Relaxed point defects in Mg10Sb2Te7 (I-4m2)

Each is one defect in a periodic cell, named by the atoms that it adds and removes. Nearby atoms may have rearranged, and its site needn't be the most stable one. Unless it was free, the lattice is the bulk crystal's, which may come from another functional.

Mg in place of one Te atom (Mg51Sb10Te34, charge +4), relaxed in r2SCAN+rVV10:
95
Lattice="-4.5924 -9.1849 0 -9.1849 4.5924 0 -6.8887 -2.2962 -29.0364" pbc="T T T"
Mg -18.424 -4.537 -28.951
Mg -16.189 -6.891 -28.913
Mg -13.827 -4.549 -28.857
Mg -16.079 -2.266 -28.933
Mg -11.576 -2.307 -28.928
Mg -11.45 -11.415 -28.837
Mg -11.471 -6.913 -28.834
Mg -9.181 -4.631 -28.776
Mg -13.788 -9.185 -28.741
Sb -16.139 -4.587 -27.307
Sb -11.522 -4.582 -27.262
Sb -16.006 0.029 -27.297
Sb -11.569 -0.005 -27.311
Sb -11.464 -9.169 -27.2
Mg -16.083 -6.883 -25.487
Mg -16.066 -2.28 -25.485
Mg -11.492 -2.266 -25.458
Mg -11.485 -6.857 -25.404
Mg -6.867 -2.325 -25.423
Te -18.346 -6.893 -23.981
Te -13.804 -6.884 -24.001
Te -9.162 -6.879 -24.003
Te -13.784 -2.294 -24.004
Te -9.189 -2.299 -24.014
Mg -9.159 -9.179 -22.357
Mg -13.777 -4.588 -22.36
Mg -9.171 -4.586 -22.355
Mg -9.174 -0.004 -22.366
Mg -13.76 -0.007 -22.347
Te -11.464 -9.182 -20.871
Te -11.474 -4.59 -20.867
Te -6.876 -4.596 -20.854
Te -11.46 -0.008 -20.851
Te -16.058 -4.588 -20.843
Mg -16.048 -6.892 -19.259
Mg -11.458 -6.887 -19.274
Mg -11.453 -2.302 -19.256
Mg -6.863 -2.293 -19.273
Mg -16.045 -2.295 -19.25
Te -13.747 -6.881 -17.723
Te -9.165 -6.891 -17.725
Te -13.746 -2.299 -17.708
Te -9.15 -2.297 -17.72
Te -13.757 2.291 -17.724
Mg -9.148 -9.19 -16.178
Mg -13.717 -4.595 -16.154
Mg -9.145 -4.598 -16.176
Mg -13.753 0.002 -16.163
Mg -9.137 0.006 -16.18
Te -16.033 -4.589 -14.599
Te -11.416 -4.598 -14.56
Te -6.865 -4.597 -14.57
Te -11.437 -0.002 -14.607
Te -6.845 0.006 -14.586
Mg -6.839 -6.903 -13.069
Mg -11.432 -2.281 -13.08
Mg -6.88 -2.288 -13.078
Mg -11.424 2.294 -13.102
Mg -11.393 -6.898 -13.048
Te -13.72 -6.876 -11.472
Te -4.554 -2.331 -11.505
Te -9.097 -6.93 -11.378
Te -13.723 -2.312 -11.447
Te -9.161 -2.231 -11.416
Mg -13.695 -4.599 -9.975
Mg -9.123 -4.562 -10.015
Mg -4.547 -4.603 -10.002
Mg -4.516 -0.104 -9.961
Mg -9.107 0.073 -9.922
Te -6.789 -9.272 -8.282
Te -11.405 -4.699 -8.269
Te -6.832 -4.49 -8.312
Te -6.792 -0.001 -8.253
Te -11.467 0.064 -8.31
Mg -7.521 -6.88 -7.367
Mg -10.955 -2.296 -7.16
Mg -11.504 -6.945 -6.708
Mg -6.905 -2.262 -6.698
Mg -11.436 2.272 -6.682
Te -9.182 -2.312 -5.066
Te -4.58 -2.203 -5.139
Te -9.151 2.096 -5.077
Te -9.048 -6.841 -4.956
Mg -9.328 -4.453 -3.403
Mg -9.246 -0.133 -3.397
Mg -4.754 -0.049 -3.446
Mg -6.985 -6.896 -3.064
Mg -4.568 -3.692 -2.925
Mg -9.163 3.616 -2.894
Sb -6.928 -4.567 -1.657
Sb -11.539 -4.497 -1.686
Sb -6.936 -0.058 -1.695
Sb -2.339 -0.046 -1.66
Sb -11.494 0.059 -1.624
Mg -6.903 2.302 -0.037

Mg in place of one Te atom (Mg51Sb10Te34, charge -2), relaxed in r2SCAN+rVV10:
95
Lattice="-4.5924 -9.1849 0 -9.1849 4.5924 0 -6.8887 -2.2962 -29.0364" pbc="T T T"
Mg -13.797 -4.531 -28.952
Mg -13.76 0.008 -29.026
Sb -11.493 -9.152 -27.468
Sb -11.389 -4.6 -27.418
Sb -11.425 -0.031 -27.386
Sb -16.13 0.068 -27.419
Sb -16.126 -4.526 -27.322
Mg -11.469 -6.886 -25.76
Mg -6.902 -2.243 -25.76
Mg -16.069 -6.89 -25.728
Mg -11.447 -2.318 -25.73
Mg -16.121 -2.207 -25.712
Te -18.376 -6.884 -24.106
Te -13.768 -6.882 -24.104
Te -9.211 -6.872 -24.055
Te -13.778 -2.282 -24.12
Te -9.169 -2.288 -24.064
Mg -9.176 -9.19 -22.521
Mg -13.782 -4.577 -22.545
Mg -9.188 -4.579 -22.491
Mg -13.773 0.002 -22.535
Mg -9.18 0.015 -22.516
Te -11.472 -9.192 -20.888
Te -16.065 -4.596 -20.893
Te -11.499 -4.585 -20.888
Te -6.875 -4.601 -20.886
Te -11.48 0.003 -20.894
Mg -16.066 -6.891 -19.3
Mg -11.474 -6.89 -19.307
Mg -16.063 -2.304 -19.296
Mg -11.479 -2.292 -19.299
Mg -6.88 -2.304 -19.301
Te -13.767 -6.908 -17.696
Te -9.179 -6.89 -17.692
Te -13.768 -2.306 -17.684
Te -9.179 -2.314 -17.693
Te -13.77 2.294 -17.692
Mg -9.183 -9.186 -16.081
Mg -13.76 -4.612 -16.085
Mg -9.175 -4.602 -16.065
Mg -13.771 -0.003 -16.083
Mg -9.167 -0.019 -16.081
Te -16.063 -4.602 -14.513
Te -11.478 -4.635 -14.481
Te -6.873 -4.577 -14.484
Te -11.471 -0.017 -14.508
Te -6.879 -0.018 -14.481
Mg -6.87 -6.895 -12.884
Mg -11.474 -2.32 -12.88
Mg -11.476 2.284 -12.887
Mg -11.498 -6.926 -12.821
Mg -6.855 -2.293 -12.819
Te -9.163 -6.913 -11.318
Te -13.767 -2.318 -11.324
Te -9.187 -2.309 -11.31
Te -4.54 -2.294 -11.269
Te -9.227 2.257 -11.273
Mg -13.77 -4.609 -9.652
Mg -9.174 -4.614 -9.674
Mg -4.595 -4.617 -9.654
Mg -9.333 -0.052 -9.619
Mg -4.458 0.017 -9.621
Te -6.896 -0.007 -8.28
Te -6.889 -4.667 -8.136
Te -11.47 -4.578 -8.136
Te -6.786 -9.052 -7.988
Te -11.592 -0.213 -7.978
Mg -7.006 -2.287 -6.678
Mg -11.489 2.253 -6.653
Mg -11.371 -6.929 -6.635
Mg -6.245 -6.72 -6.034
Mg -12.14 -2.612 -6.021
Te -4.662 -2.049 -5.156
Te -9.048 -6.858 -5.067
Te -9.33 -2.372 -5.085
Te -9.133 2.024 -5.143
Mg -5.337 -4.514 -4.165
Mg -13.424 -4.68 -4.014
Mg -9.187 -4.611 -3.453
Mg -9.136 -0.163 -3.432
Mg -4.645 0.116 -3.428
Mg -4.475 -6.786 -2.703
Sb -11.495 -0.02 -1.876
Sb -2.223 0.089 -1.932
Sb -11.437 -4.637 -1.721
Sb -6.969 -4.434 -1.682
Sb -6.891 0.014 -1.684
Mg -2.276 -2.26 -0.255
Mg -6.89 -6.84 -0.166
Mg -13.782 -4.553 -0.186
Mg -4.583 -4.556 -0.206
Mg -11.464 -2.268 -0.1
Mg -4.51 -0.021 -0.141
Mg -9.246 0.053 -0.099
Mg -9.206 -4.556 -0.013

Mg in place of one Te atom (Mg51Sb10Te34, charge +1, atomic moments summing to 0.2 μB), relaxed in r2SCAN+rVV10:
95
Lattice="-4.5924 -9.1849 0 -9.1849 4.5924 0 -6.8887 -2.2962 -29.0364" pbc="T T T"
Mg -13.816 -9.198 -28.988
Mg -16.094 -6.931 -29.025
Mg -13.798 -4.606 -29.011
Sb -11.465 -9.198 -27.426
Sb -11.468 -4.62 -27.42
Sb -16.103 -0.013 -27.404
Sb -16.084 -4.633 -27.348
Sb -11.516 -0.027 -27.329
Mg -11.477 -6.917 -25.673
Mg -6.896 -2.307 -25.669
Mg -16.082 -6.911 -25.607
Mg -16.071 -2.309 -25.647
Mg -11.479 -2.343 -25.633
Te -18.393 -6.899 -24.079
Te -13.761 -6.902 -24.086
Te -9.187 -6.901 -24.093
Te -13.78 -2.307 -24.08
Te -9.177 -2.311 -24.083
Mg -9.189 -9.191 -22.473
Mg -13.777 -4.604 -22.473
Mg -9.18 -4.608 -22.474
Mg -13.782 -0.008 -22.467
Mg -9.176 -0.01 -22.474
Te -11.477 -9.189 -20.884
Te -16.074 -4.595 -20.893
Te -11.478 -4.594 -20.894
Te -6.89 -4.602 -20.883
Te -11.475 0 -20.898
Mg -16.066 -6.891 -19.294
Mg -11.47 -6.888 -19.289
Mg -16.064 -2.304 -19.284
Mg -11.471 -2.296 -19.295
Mg -6.879 -2.301 -19.288
Te -13.769 -6.889 -17.702
Te -9.175 -6.887 -17.69
Te -13.763 -2.291 -17.696
Te -9.176 -2.292 -17.698
Te -13.765 2.297 -17.697
Mg -9.172 -9.185 -16.104
Mg -13.758 -4.592 -16.114
Mg -9.158 -4.585 -16.107
Mg -13.757 0.005 -16.104
Mg -9.173 0.003 -16.108
Te -16.053 -4.589 -14.512
Te -11.459 -4.581 -14.514
Te -6.865 -4.57 -14.496
Te -11.464 0.015 -14.496
Te -6.879 0.004 -14.503
Mg -11.467 -6.876 -12.938
Mg -6.86 -6.881 -12.941
Mg -11.451 -2.29 -12.929
Mg -6.855 -2.278 -12.904
Mg -11.465 2.312 -12.914
Te -9.165 -6.902 -11.342
Te -13.753 -6.839 -11.311
Te -13.753 -2.269 -11.324
Te -9.163 -2.288 -11.302
Te -4.565 -2.247 -11.281
Mg -9.149 -4.623 -9.78
Mg -4.595 -4.569 -9.753
Mg -9.136 0.037 -9.769
Mg -13.809 -4.542 -9.731
Mg -4.556 0.049 -9.684
Te -11.456 0.112 -8.153
Te -11.466 -4.594 -8.148
Te -6.887 -4.61 -8.127
Te -6.879 0.001 -8.091
Te -6.866 -9.092 -8.048
Mg -10.995 -2.237 -6.877
Mg -11.648 -6.878 -6.555
Mg -6.813 -2.33 -6.541
Mg -11.469 2.38 -6.48
Mg -6.861 -6.808 -6.41
Te -9.347 -6.992 -4.902
Te -4.567 -2.633 -4.924
Te -9.116 -2.16 -4.913
Te -9.211 2.647 -4.867
Mg -4.443 -5.23 -3.61
Mg -13.55 -3.945 -3.537
Mg -6.907 -6.904 -3.39
Mg -9.289 -4.516 -3.431
Mg -4.689 -0.309 -3.41
Mg -9.161 0.267 -3.402
Sb -6.907 -4.599 -1.77
Sb -11.459 -0.031 -1.774
Sb -2.303 -0.022 -1.78
Sb -11.466 -4.652 -1.699
Sb -6.905 -0.057 -1.699
Mg -4.567 -4.619 -0.105
Mg -2.298 -2.352 -0.062
Mg -11.447 -2.326 -0.063
Mg -9.173 4.573 -0.064
Mg -9.209 -0.059 -0.019
Mg -4.605 0.016 -0.017
Mg -6.898 2.246 -0.011

Mg in place of one Te atom (Mg51Sb10Te34, charge +3, atomic moments summing to 0.2 μB), relaxed in r2SCAN+rVV10:
95
Lattice="-4.5924 -9.1849 0 -9.1849 4.5924 0 -6.8887 -2.2962 -29.0364" pbc="T T T"
Mg -11.49 -6.88 -28.954
Mg -18.415 -4.53 -28.987
Mg -16.098 -2.284 -28.981
Mg -11.585 -2.273 -28.952
Mg -11.476 -11.425 -28.904
Mg -16.171 -6.886 -28.941
Mg -9.209 -4.61 -28.923
Mg -13.827 -4.546 -28.945
Mg -13.82 -9.156 -28.847
Sb -11.494 -9.148 -27.28
Sb -16.125 -4.587 -27.327
Sb -11.521 -4.575 -27.327
Sb -16.079 0.022 -27.337
Sb -11.57 0.012 -27.316
Mg -16.078 -6.868 -25.521
Mg -11.479 -6.851 -25.501
Mg -16.068 -2.274 -25.54
Mg -11.493 -2.283 -25.52
Mg -6.889 -2.295 -25.512
Te -18.37 -6.885 -24.025
Te -13.783 -6.876 -24.027
Te -9.168 -6.877 -24.035
Te -13.785 -2.289 -24.029
Te -9.193 -2.292 -24.037
Mg -9.175 -9.176 -22.402
Mg -13.777 -4.583 -22.393
Mg -9.176 -4.585 -22.397
Mg -13.769 0.004 -22.393
Mg -9.175 0.005 -22.401
Te -11.469 -9.183 -20.874
Te -16.07 -4.588 -20.865
Te -11.475 -4.588 -20.874
Te -6.881 -4.592 -20.868
Te -11.469 0.001 -20.872
Mg -16.056 -6.887 -19.272
Mg -11.462 -6.885 -19.277
Mg -16.056 -2.294 -19.265
Mg -11.462 -2.294 -19.272
Mg -6.867 -2.294 -19.274
Te -13.756 -6.886 -17.716
Te -9.169 -6.891 -17.708
Te -13.755 -2.296 -17.708
Te -9.163 -2.297 -17.714
Te -13.757 2.29 -17.709
Mg -9.158 0.001 -16.151
Mg -9.163 -9.191 -16.148
Mg -13.741 -4.593 -16.145
Mg -9.152 -4.592 -16.149
Mg -13.752 -0.002 -16.138
Te -16.045 -4.596 -14.565
Te -11.451 -0.007 -14.552
Te -6.865 -0.007 -14.551
Te -11.442 -4.589 -14.549
Te -6.864 -4.585 -14.543
Mg -11.437 -6.892 -13.024
Mg -6.855 -6.897 -13.033
Mg -11.429 -2.296 -13.013
Mg -6.867 -2.292 -13
Mg -11.45 2.295 -13.028
Te -9.138 -6.92 -11.389
Te -13.741 -2.306 -11.41
Te -4.555 -2.3 -11.395
Te -9.147 2.313 -11.407
Te -9.155 -2.289 -11.347
Mg -13.73 -4.585 -9.895
Mg -9.143 -4.626 -9.9
Mg -4.58 -4.609 -9.914
Mg -9.131 0.044 -9.876
Mg -4.542 -0.025 -9.864
Te -11.475 0.044 -8.259
Te -6.813 -9.204 -8.202
Te -11.441 -4.667 -8.212
Te -6.85 -4.55 -8.212
Te -6.831 -0.012 -8.21
Mg -10.919 -2.292 -7.057
Mg -7.158 -6.873 -6.893
Mg -11.436 -6.941 -6.67
Mg -11.429 2.288 -6.664
Mg -6.843 -2.276 -6.641
Te -4.541 -2.32 -5.072
Te -9.131 2.193 -5.079
Te -9.128 -2.291 -4.998
Te -9.119 -6.921 -4.88
Mg -9.305 -4.505 -3.384
Mg -4.703 -0.164 -3.368
Mg -9.221 -0.028 -3.392
Mg -6.68 -6.88 -3.288
Mg -4.576 -4.39 -3.305
Mg -13.773 -5.115 -3.157
Sb -6.944 -4.571 -1.683
Sb -11.533 -4.502 -1.686
Sb -11.507 0.045 -1.687
Sb -6.937 -0.012 -1.692
Sb -2.336 0.014 -1.674
Mg -6.936 2.317 -0.026

Mg in place of one Te atom (Mg51Sb10Te34, charge -1, atomic moments summing to 0.3 μB), loosely relaxed in r2SCAN+rVV10:
95
Lattice="-4.5924 -9.1849 0 -9.1849 4.5924 0 -6.8887 -2.2962 -29.0364" pbc="T T T"
Mg -13.767 -4.535 -28.992
Sb -11.369 -4.567 -27.456
Sb -16.153 0.031 -27.457
Sb -11.497 -9.157 -27.428
Sb -11.457 -0.008 -27.408
Sb -16.093 -4.54 -27.35
Mg -16.063 -6.883 -25.71
Mg -11.452 -6.854 -25.743
Mg -11.452 -2.297 -25.725
Mg -6.909 -2.28 -25.74
Mg -16.102 -2.227 -25.706
Te -18.379 -6.889 -24.119
Te -13.754 -6.868 -24.116
Te -9.195 -6.869 -24.071
Te -13.771 -2.277 -24.127
Te -9.174 -2.284 -24.078
Mg -9.183 -9.189 -22.517
Mg -13.778 -4.571 -22.526
Mg -9.186 -4.575 -22.485
Mg -13.771 0.005 -22.518
Mg -9.171 0.024 -22.511
Te -11.472 -9.187 -20.889
Te -16.069 -4.591 -20.901
Te -11.493 -4.582 -20.889
Te -6.876 -4.596 -20.89
Te -11.474 0.007 -20.901
Mg -16.068 -6.886 -19.297
Mg -11.474 -6.884 -19.296
Mg -16.066 -2.302 -19.291
Mg -11.478 -2.286 -19.291
Mg -6.885 -2.301 -19.29
Te -13.771 -6.903 -17.693
Te -9.179 -6.887 -17.686
Te -13.772 -2.302 -17.682
Te -9.182 -2.309 -17.682
Te -13.771 2.296 -17.69
Mg -9.189 -9.186 -16.077
Mg -13.768 -4.608 -16.081
Mg -9.181 -4.6 -16.057
Mg -13.776 -0.001 -16.078
Mg -9.17 -0.012 -16.075
Te -16.071 -4.6 -14.497
Te -11.484 -4.643 -14.468
Te -6.877 -4.565 -14.469
Te -11.474 -0.02 -14.495
Te -6.883 -0.015 -14.463
Mg -6.884 -6.885 -12.891
Mg -11.478 -2.328 -12.884
Mg -11.481 2.282 -12.888
Mg -11.506 -6.929 -12.807
Mg -6.856 -2.286 -12.805
Te -9.163 -6.897 -11.29
Te -13.777 -2.319 -11.321
Te -9.196 -2.325 -11.287
Te -4.534 -2.295 -11.235
Te -9.241 2.25 -11.242
Mg -13.776 -4.601 -9.666
Mg -4.594 -4.634 -9.66
Mg -9.172 -4.613 -9.647
Mg -9.355 -0.071 -9.619
Mg -4.437 0.031 -9.623
Te -6.896 -0.008 -8.309
Te -6.874 -4.671 -8.094
Te -11.487 -4.578 -8.113
Te -6.766 -9.029 -7.943
Te -11.612 -0.244 -7.937
Mg -11.399 -6.954 -6.671
Mg -6.978 -2.256 -6.702
Mg -11.494 2.246 -6.667
Mg -6.397 -6.708 -6.025
Mg -11.986 -2.625 -6.023
Te -4.648 -2.026 -5.163
Te -9.147 1.976 -5.167
Te -9.254 -2.394 -5.058
Te -9.12 -6.848 -5.047
Mg -5.413 -4.457 -4.215
Mg -13.338 -4.752 -4.084
Mg -9.188 -4.618 -3.42
Mg -9.143 -0.175 -3.429
Mg -4.629 0.118 -3.428
Mg -4.435 -6.795 -2.876
Sb -2.169 0.124 -1.963
Sb -11.547 -0.067 -1.908
Sb -11.478 -4.588 -1.733
Sb -6.922 -4.487 -1.695
Sb -6.889 0.019 -1.706
Mg -2.279 -2.263 -0.317
Mg -4.503 0.026 -0.15
Mg -4.605 -9.155 -0.132
Mg -6.883 -6.848 -0.118
Mg -4.575 -4.558 -0.144
Mg -11.477 -2.27 -0.051
Mg -9.252 0.008 -0.113
Mg -9.199 -4.55 -0.035
Mg -6.9 2.31 -0.015

Mg in place of one Sb atom (Mg51Sb9Te35, charge +1), relaxed in r2SCAN+rVV10:
95
Lattice="-4.5924 -9.1849 0 -9.1849 4.5924 0 -6.8887 -2.2962 -29.0364" pbc="T T T"
Mg -9.21 -4.693 -28.878
Mg -13.845 -4.486 -28.862
Mg -11.703 -6.849 -28.777
Mg -18.67 -4.616 -28.756
Mg -7.049 -2.348 -28.819
Sb -11.091 0.038 -27.494
Sb -11.523 -4.396 -27.264
Sb -15.966 -0.203 -27.336
Sb -16.25 -4.62 -27.245
Mg -12.662 -9.196 -27.018
Mg -11.386 -6.694 -25.714
Mg -6.755 -2.533 -25.739
Mg -15.979 -6.933 -25.636
Mg -11.45 -2.13 -25.622
Mg -16.014 -2.362 -25.538
Te -9.065 -2.199 -24.16
Te -18.304 -6.913 -24.108
Te -13.669 -6.934 -24.097
Te -9.172 -6.89 -24.063
Te -13.703 -2.273 -24.018
Mg -9.159 -9.206 -22.473
Mg -13.705 -4.608 -22.469
Mg -9.144 -4.542 -22.517
Mg -13.753 0.02 -22.421
Mg -9.107 0.005 -22.409
Te -11.416 -9.194 -20.854
Te -16.027 -4.604 -20.93
Te -11.415 -4.577 -20.91
Te -6.884 -4.572 -20.899
Te -11.433 0.007 -20.891
Mg -16.044 -6.879 -19.283
Mg -11.434 -6.871 -19.281
Mg -16.063 -2.302 -19.314
Mg -11.462 -2.293 -19.28
Mg -6.873 -2.305 -19.248
Te -13.746 -6.877 -17.718
Te -9.15 -6.892 -17.7
Te -13.772 -2.295 -17.726
Te -9.176 -2.294 -17.688
Te -13.746 2.29 -17.701
Mg -9.175 -9.19 -16.1
Mg -13.772 -4.585 -16.11
Mg -9.174 -4.596 -16.095
Mg -13.766 -0.01 -16.106
Mg -9.177 0.014 -16.106
Te -16.064 -4.592 -14.516
Te -11.478 -4.592 -14.521
Te -6.876 -4.596 -14.517
Te -11.473 0.001 -14.519
Te -6.883 0 -14.518
Mg -11.487 -6.887 -12.929
Mg -6.887 -6.89 -12.923
Mg -11.478 -2.295 -12.927
Mg -6.889 -2.298 -12.929
Mg -11.483 2.295 -12.925
Te -9.19 -6.89 -11.336
Te -13.775 -2.292 -11.327
Te -9.184 -2.304 -11.329
Te -4.596 -2.296 -11.329
Te -9.189 2.303 -11.326
Mg -9.185 -0.002 -9.758
Mg -4.596 0 -9.751
Mg -13.779 -4.584 -9.741
Mg -9.206 -4.601 -9.746
Mg -4.618 -4.589 -9.744
Te -11.49 -0.003 -8.165
Te -6.896 -9.152 -8.137
Te -11.491 -4.611 -8.117
Te -6.918 -4.602 -8.131
Te -6.892 -0.011 -8.144
Mg -11.477 -6.92 -6.55
Mg -11.525 -2.287 -6.582
Mg -6.937 -2.305 -6.571
Mg -11.456 2.305 -6.616
Mg -6.919 -6.876 -6.527
Te -9.243 -2.261 -4.95
Te -4.587 -2.323 -5.042
Te -9.194 2.245 -4.954
Te -9.21 -6.871 -4.873
Te -4.614 -6.89 -4.922
Mg -13.722 -4.636 -3.422
Mg -4.562 -4.556 -3.408
Mg -9.343 -4.524 -3.371
Mg -4.674 -0.08 -3.45
Mg -9.314 -0.006 -3.328
Sb -6.907 -4.317 -1.761
Sb -2.28 -0.262 -1.784
Sb -6.924 -0.012 -1.669
Sb -11.586 -4.529 -1.529
Sb -11.641 -0.093 -1.501
Mg -7.066 -6.883 -0.852
Mg -4.551 -0.03 -0.071
Mg -9.195 -4.474 -0.02
Mg -9.252 -0.109 -0.003
Mg -6.846 2.276 -0.025

Mg in place of one Sb atom (Mg51Sb9Te35, charge +3), relaxed in r2SCAN+rVV10:
95
Lattice="-4.5924 -9.1849 0 -9.1849 4.5924 0 -6.8887 -2.2962 -29.0364" pbc="T T T"
Mg -11.592 -6.922 -28.997
Mg -13.857 -4.556 -28.992
Mg -9.2 -4.625 -28.975
Mg -6.976 -2.26 -28.989
Sb -11.535 -4.576 -27.358
Sb -16.015 -0.027 -27.376
Sb -11.359 -0.009 -27.398
Sb -16.218 -4.573 -27.326
Mg -13.301 -9.193 -26.238
Mg -16.101 -6.853 -25.667
Mg -16.006 -2.299 -25.618
Mg -11.545 -2.312 -25.645
Mg -11.295 -6.473 -25.409
Mg -6.701 -2.743 -25.4
Te -13.704 -7.035 -24.19
Te -9.121 -2.166 -24.196
Te -18.251 -6.877 -23.967
Te -9.056 -6.887 -23.992
Te -13.748 -2.296 -24.039
Mg -13.746 -4.577 -22.42
Mg -9.113 -4.59 -22.375
Mg -13.717 -0.027 -22.357
Mg -9.146 -9.172 -22.323
Mg -9.131 -0.01 -22.295
Te -16.002 -4.625 -20.876
Te -11.443 -4.588 -20.934
Te -6.844 -4.557 -20.87
Te -11.437 -9.182 -20.826
Te -11.434 -0.015 -20.844
Mg -16.042 -6.899 -19.195
Mg -11.453 -6.861 -19.214
Mg -16.044 -2.297 -19.245
Mg -11.464 -2.319 -19.215
Mg -6.867 -2.294 -19.175
Te -13.744 -6.88 -17.684
Te -9.15 -6.889 -17.708
Te -13.763 -2.299 -17.701
Te -9.177 -2.307 -17.681
Te -13.747 2.294 -17.678
Mg -9.175 -9.178 -16.068
Mg -13.774 -4.585 -16.064
Mg -9.17 -4.604 -16.064
Mg -13.765 -0.008 -16.066
Mg -9.176 0 -16.07
Te -16.067 -4.587 -14.512
Te -11.473 -4.596 -14.522
Te -6.875 -4.596 -14.515
Te -11.47 -0.002 -14.517
Te -6.881 -0.001 -14.519
Mg -11.485 -6.889 -12.929
Mg -6.886 -6.888 -12.921
Mg -11.473 -2.3 -12.931
Mg -6.885 -2.297 -12.93
Mg -11.48 2.296 -12.93
Te -9.189 -6.889 -11.346
Te -13.77 -2.298 -11.346
Te -9.181 -2.3 -11.344
Te -4.59 -2.295 -11.346
Te -9.187 2.298 -11.341
Mg -13.78 -4.589 -9.786
Mg -9.194 -4.595 -9.788
Mg -4.599 -4.593 -9.792
Mg -9.186 -0.002 -9.792
Mg -4.591 0.001 -9.789
Te -6.891 -9.168 -8.163
Te -11.487 -4.6 -8.16
Te -6.898 -4.593 -8.172
Te -11.486 -0.002 -8.177
Te -6.889 -0.002 -8.174
Mg -11.501 -2.294 -6.651
Mg -6.896 -2.296 -6.651
Mg -11.474 2.299 -6.664
Mg -11.489 -6.9 -6.641
Mg -6.901 -6.876 -6.628
Te -9.208 -6.866 -4.964
Te -4.602 -6.885 -4.98
Te -9.201 -2.287 -4.997
Te -4.587 -2.284 -5.022
Te -9.196 2.262 -4.988
Mg -13.774 -4.613 -3.527
Mg -9.257 -4.561 -3.494
Mg -4.595 -4.567 -3.519
Mg -9.224 -0.021 -3.475
Mg -4.647 -0.003 -3.522
Sb -6.904 -4.469 -1.736
Sb -2.284 -0.133 -1.742
Sb -6.908 -0.017 -1.694
Sb -11.56 -4.57 -1.639
Sb -11.579 0.009 -1.634
Mg -6.964 -6.894 -0.42
Mg -9.202 -4.528 -0.065
Mg -9.216 -0.022 -0.066
Mg -4.585 -0.047 -0.109
Mg -6.891 2.285 -0.085
Mg -11.535 -2.278 -0.047

Mg in place of one Sb atom (Mg51Sb9Te35, charge -3), loosely relaxed in r2SCAN+rVV10:
95
Lattice="-4.5924 -9.1849 0 -9.1849 4.5924 0 -6.8887 -2.2962 -29.0364" pbc="T T T"
Mg -13.677 -9.16 -28.929
Mg -18.486 -4.619 -28.917
Mg -11.515 -11.265 -28.808
Mg -11.46 -7.107 -28.808
Sb -15.985 -4.633 -27.367
Sb -11.425 -4.487 -27.429
Sb -16.14 -0.107 -27.429
Sb -11.581 0.04 -27.369
Mg -11.498 -9.186 -26.954
Mg -16.067 -6.89 -25.678
Mg -11.481 -6.742 -25.694
Mg -6.87 -2.445 -25.694
Mg -16.093 -2.33 -25.721
Mg -11.453 -2.262 -25.721
Te -13.774 -2.296 -24.067
Te -18.331 -6.963 -23.985
Te -13.803 -6.812 -23.988
Te -9.147 -6.825 -24
Te -9.213 -2.358 -23.999
Mg -9.221 -9.183 -22.575
Mg -9.143 0.001 -22.575
Mg -13.829 -4.546 -22.456
Mg -13.723 -0.047 -22.456
Mg -9.183 -4.591 -22.408
Te -11.477 -9.186 -20.871
Te -16.138 -4.564 -20.845
Te -11.518 -4.601 -20.816
Te -6.848 -4.584 -20.816
Te -11.413 -0.026 -20.847
Mg -16.072 -6.888 -19.342
Mg -11.495 -6.906 -19.3
Mg -16.089 -2.289 -19.281
Mg -11.456 -2.303 -19.284
Mg -6.868 -2.28 -19.299
Te -13.792 -6.892 -17.685
Te -9.201 -6.885 -17.667
Te -13.771 -2.297 -17.68
Te -9.161 -2.299 -17.666
Te -13.756 2.298 -17.682
Mg -9.175 -9.187 -16.109
Mg -13.777 -4.596 -16.118
Mg -9.181 -4.593 -16.095
Mg -13.773 0.001 -16.116
Mg -9.193 0.002 -16.109
Te -16.067 -4.592 -14.512
Te -11.485 -4.589 -14.515
Te -6.879 -4.599 -14.513
Te -11.484 0.001 -14.51
Te -6.888 -0.001 -14.525
Mg -11.479 -6.891 -12.936
Mg -6.884 -6.894 -12.919
Mg -11.484 -2.294 -12.922
Mg -6.892 -2.296 -12.935
Mg -11.481 2.297 -12.919
Te -9.188 -6.89 -11.359
Te -9.182 -2.295 -11.359
Te -4.599 -2.294 -11.359
Te -9.178 2.292 -11.357
Te -13.775 -2.298 -11.346
Mg -13.774 -4.6 -9.739
Mg -9.187 -4.593 -9.749
Mg -4.6 -4.588 -9.74
Mg -9.185 -0.002 -9.74
Mg -4.599 0.001 -9.743
Te -6.892 -9.198 -8.201
Te -11.475 -4.577 -8.193
Te -6.899 -4.613 -8.193
Te -11.485 0.013 -8.197
Te -6.891 -0.002 -8.186
Mg -11.467 -6.874 -6.559
Mg -6.911 -2.315 -6.56
Mg -6.89 -6.913 -6.543
Mg -11.486 -2.276 -6.545
Mg -11.486 2.296 -6.536
Te -9.185 -6.923 -5.024
Te -4.595 -6.894 -5.017
Te -4.616 -2.369 -5.035
Te -9.194 -2.269 -5.026
Te -9.171 2.362 -5.035
Mg -9.19 -4.596 -3.382
Mg -4.585 -0.073 -3.397
Mg -9.202 0.065 -3.397
Mg -13.775 -4.563 -3.306
Mg -4.6 -4.63 -3.306
Sb -11.461 -0.053 -1.751
Sb -2.325 0.046 -1.754
Sb -11.47 -4.578 -1.73
Sb -6.907 -4.603 -1.733
Sb -6.893 -0.001 -1.749
Mg -9.189 -4.592 -0.052
Mg -2.302 -2.298 -0.147
Mg -6.973 2.321 -0.051
Mg -6.815 -2.32 -0.049
Mg -9.209 -0.093 -0.046
Mg -4.577 0.091 -0.048
